Relaxed structures: Ca4CI4

In Ca4CI4, every Ca atom was replaced by Zn or Pb. Each began in the structure of Ca4CI4, and the atoms and the lattice relaxed within its symmetry.

Ca4CI4 (I4/mmm), unstable to distortion according to a learned potential, relaxed in LDA (SIESTA):
{"group": "I4/mmm", "cell": {"a": 5.262, "c": 17.724}, "sites": [["C", "2b", 0, 0, 0.5], ["Ca", "4c", 0, 0.5, 0], ["Ca", "4e", 0, 0, 0.3576], ["I", "4d", 0, 0.5, 0.25], ["I", "4e", 0, 0, 0.1042]]}

Zn4CI4 (I4/mmm), unstable to distortion according to a learned potential, relaxed in r2SCAN (VASP):
{"group": "I4/mmm", "cell": {"a": 5.048, "c": 16.24}, "sites": [["C", "2b", 0, 0, 0.5], ["I", "4d", 0, 0.5, 0.25], ["I", "4e", 0, 0, 0.1028], ["Zn", "4c", 0, 0.5, 0], ["Zn", "4e", 0, 0, 0.3738]]}

Zn4CI4 (I4/mmm), unstable to distortion according to a learned potential, relaxed in LDA (SIESTA):
{"group": "I4/mmm", "cell": {"a": 4.905, "c": 15.83}, "sites": [["C", "2b", 0, 0, 0.5], ["I", "4d", 0, 0.5, 0.25], ["I", "4e", 0, 0, 0.1036], ["Zn", "4c", 0, 0.5, 0], ["Zn", "4e", 0, 0, 0.3725]]}

Pb4CI4 (I4/mmm), unstable to distortion according to a learned potential, relaxed in PBEsol (VASP):
{"group": "I4/mmm", "cell": {"a": 5.434, "c": 18.386}, "sites": [["C", "2b", 0, 0, 0.5], ["I", "4d", 0, 0.5, 0.25], ["I", "4e", 0, 0, 0.1054], ["Pb", "4c", 0, 0.5, 0], ["Pb", "4e", 0, 0, 0.3592]]}

Pb4CI4 (I4/mmm), unstable to distortion according to a learned potential, relaxed in LDA (SIESTA):
{"group": "I4/mmm", "cell": {"a": 5.422, "c": 18.257}, "sites": [["C", "2b", 0, 0, 0.5], ["I", "4d", 0, 0.5, 0.25], ["I", "4e", 0, 0, 0.1068], ["Pb", "4c", 0, 0.5, 0], ["Pb", "4e", 0, 0, 0.3578]]}

Pb4CI4 (I4/mmm), held on the lattice of Ca4CI4, relaxed in r2SCAN (VASP):
{"group": "I4/mmm", "cell": {"a": 5.423, "c": 18.265}, "sites": [["C", "2b", 0, 0, 0.5], ["I", "4d", 0, 0.5, 0.25], ["I", "4e", 0, 0, 0.1056], ["Pb", "4c", 0, 0.5, 0], ["Pb", "4e", 0, 0, 0.3588]]}

Pb4CI4 (I4/mmm), held on the lattice of Ca4CI4, relaxed in PBEsol (VASP):
{"group": "I4/mmm", "cell": {"a": 5.334, "c": 17.948}, "sites": [["C", "2b", 0, 0, 0.5], ["I", "4d", 0, 0.5, 0.25], ["I", "4e", 0, 0, 0.1075], ["Pb", "4c", 0, 0.5, 0], ["Pb", "4e", 0, 0, 0.3588]]}

Pb4CI4 (I4/mmm), held on the lattice of Ca4CI4, relaxed in LDA (SIESTA):
{"group": "I4/mmm", "cell": {"a": 5.263, "c": 17.724}, "sites": [["C", "2b", 0, 0, 0.5], ["I", "4d", 0, 0.5, 0.25], ["I", "4e", 0, 0, 0.1093], ["Pb", "4c", 0, 0.5, 0], ["Pb", "4e", 0, 0, 0.3577]]}
